Relaxed crystal structures

Pt32Si16F (P4/mmm), no spin, relaxed in r2SCAN:
{"group": "P4/mmm", "cell": {"a": 7.924, "c": 11.892}, "sites": [["F", "1a", 0, 0, 0], ["Si", "2g", 0, 0, 0.2517], ["Si", "2h", 0.5, 0.5, 0.2503], ["Si", "4i", 0, 0.5, 0.2506], ["Si", "4j", 0.2513, 0.2513, 0], ["Si", "4k", 0.2513, 0.2513, 0.5], ["Pt", "8s", 0.2554, 0, 0.1297], ["Pt", "8s", 0.2498, 0, 0.3768], ["Pt", "8t", 0.2518, 0.5, 0.125], ["Pt", "8t", 0.2498, 0.5, 0.3749]]}

Pt2Si (I4/mmm), relaxed in LDA:
{"group": "I4/mmm", "cell": {"a": 3.907, "c": 5.9}, "sites": [["Pt", "4d", 0, 0.5, 0.25], ["Si", "2a", 0, 0, 0]]}
